Relaxed structures: Ni(111) on Ta-ended TaN(10−11) (tungsten carbide structure)

The metal film is strained to fit the substrate, and the learned potential PET-MAD placed it. DFT then relaxed the substrate's upper half and the film's two nearest planes, with the rest of the film rigid.

The substrate's slab alone (35 N and 35 Ta atoms), relaxed in r2SCAN+rVV10:
70
Lattice="-7.172 2.7372 0 -0.0704 -10.949 0 0 0 27.0711" pbc="T T F"
N -2.174 -8.582 5.5
N -5.238 -5.844 5.5
N -1.129 -5.844 5.5
N -4.193 -3.107 5.5
N -0.085 -3.107 5.5
N -3.148 -0.37 5.5
N -6.212 2.368 5.5
Ta -7.109 -6.698 5.764
Ta -3.001 -6.698 5.764
Ta -6.065 -3.96 5.764
Ta -1.956 -3.961 5.764
Ta -5.02 -1.223 5.764
Ta -0.912 -1.223 5.764
Ta -3.975 1.514 5.764
N -4.077 -7.854 7.324
N -7.14 -5.117 7.324
N -3.032 -5.117 7.324
N -6.096 -2.38 7.324
N -1.988 -2.38 7.324
N -5.051 0.358 7.324
N -0.943 0.358 7.324
Ta -2.029 -8.635 7.636
Ta -5.093 -5.898 7.636
Ta -0.984 -5.898 7.636
Ta -4.048 -3.16 7.636
Ta -7.112 -0.423 7.636
Ta -3.003 -0.423 7.636
Ta -6.067 2.314 7.636
N -6.092 -7.083 9.235
N -1.984 -7.083 9.235
N -5.047 -4.346 9.235
N -0.939 -4.346 9.235
N -4.003 -1.608 9.235
N -7.066 1.129 9.235
N -2.958 1.129 9.235
Ta -4.038 -7.867 9.552
Ta -7.101 -5.13 9.552
Ta -2.993 -5.13 9.552
Ta -6.057 -2.392 9.552
Ta -1.948 -2.392 9.552
Ta -5.012 0.345 9.552
Ta -0.904 0.345 9.552
N -0.923 -9.055 11.167
N -3.987 -6.318 11.167
N -7.051 -3.58 11.167
N -2.942 -3.58 11.167
N -6.006 -0.843 11.167
N -1.898 -0.843 11.167
N -4.961 1.894 11.167
Ta -6.052 -7.097 11.458
Ta -1.943 -7.097 11.458
Ta -5.007 -4.36 11.458
Ta -0.899 -4.36 11.458
Ta -3.962 -1.623 11.458
Ta -7.026 1.114 11.458
Ta -2.918 1.114 11.458
N -2.902 -8.299 12.994
N -5.966 -5.562 12.994
N -1.858 -5.562 12.994
N -4.921 -2.825 12.994
N -0.813 -2.825 12.994
N -3.877 -0.087 12.994
N -6.94 2.65 12.994
Ta -0.903 -9.062 13.332
Ta -3.967 -6.325 13.332
Ta -7.031 -3.588 13.332
Ta -2.922 -3.588 13.332
Ta -5.986 -0.85 13.332
Ta -1.878 -0.85 13.332
Ta -4.941 1.887 13.332

The strained film alone (60 Ni atoms), relaxed in r2SCAN+rVV10:
60
Lattice="-7.172 2.7372 0 -0.0704 -10.949 0 0 0 27.0711" pbc="T T F"
Ni -1.09 -8.428 15.641
Ni -3.481 -7.516 15.641
Ni -5.871 -6.603 15.641
Ni -1.554 -6.056 15.641
Ni -3.945 -5.143 15.641
Ni -6.335 -4.231 15.641
Ni -2.018 -3.683 15.641
Ni -4.409 -2.771 15.641
Ni -0.091 -2.224 15.641
Ni -6.799 -1.859 15.641
Ni -2.482 -1.311 15.641
Ni -4.873 -0.399 15.641
Ni -0.555 0.149 15.641
Ni -2.946 1.061 15.641
Ni -5.337 1.973 15.641
Ni -0.123 -9.477 17.617
Ni -2.514 -8.565 17.617
Ni -4.904 -7.653 17.617
Ni -0.587 -7.105 17.617
Ni -2.978 -6.193 17.617
Ni -5.368 -5.28 17.617
Ni -1.051 -4.733 17.617
Ni -3.442 -3.82 17.617
Ni -5.832 -2.908 17.617
Ni -1.515 -2.361 17.617
Ni -3.906 -1.448 17.617
Ni -6.296 -0.536 17.617
Ni -1.979 0.012 17.617
Ni -4.37 0.924 17.617
Ni -6.76 1.836 17.617
Ni -1.547 -9.611 19.598
Ni -3.938 -8.699 19.598
Ni -6.329 -7.787 19.598
Ni -2.012 -7.239 19.598
Ni -4.402 -6.327 19.598
Ni -0.085 -5.779 19.598
Ni -6.793 -5.414 19.598
Ni -2.475 -4.867 19.598
Ni -4.866 -3.954 19.598
Ni -0.549 -3.407 19.598
Ni -2.94 -2.495 19.598
Ni -5.33 -1.582 19.598
Ni -1.013 -1.035 19.598
Ni -3.404 -0.122 19.598
Ni -5.794 0.79 19.598
Ni -0.596 -10.706 21.599
Ni -2.987 -9.794 21.599
Ni -5.377 -8.881 21.599
Ni -1.06 -8.334 21.599
Ni -3.451 -7.422 21.599
Ni -5.841 -6.509 21.599
Ni -1.524 -5.962 21.599
Ni -3.915 -5.049 21.599
Ni -6.305 -4.137 21.599
Ni -1.988 -3.589 21.599
Ni -4.379 -2.677 21.599
Ni -0.061 -2.13 21.599
Ni -6.769 -1.765 21.599
Ni -2.452 -1.217 21.599
Ni -4.843 -0.305 21.599
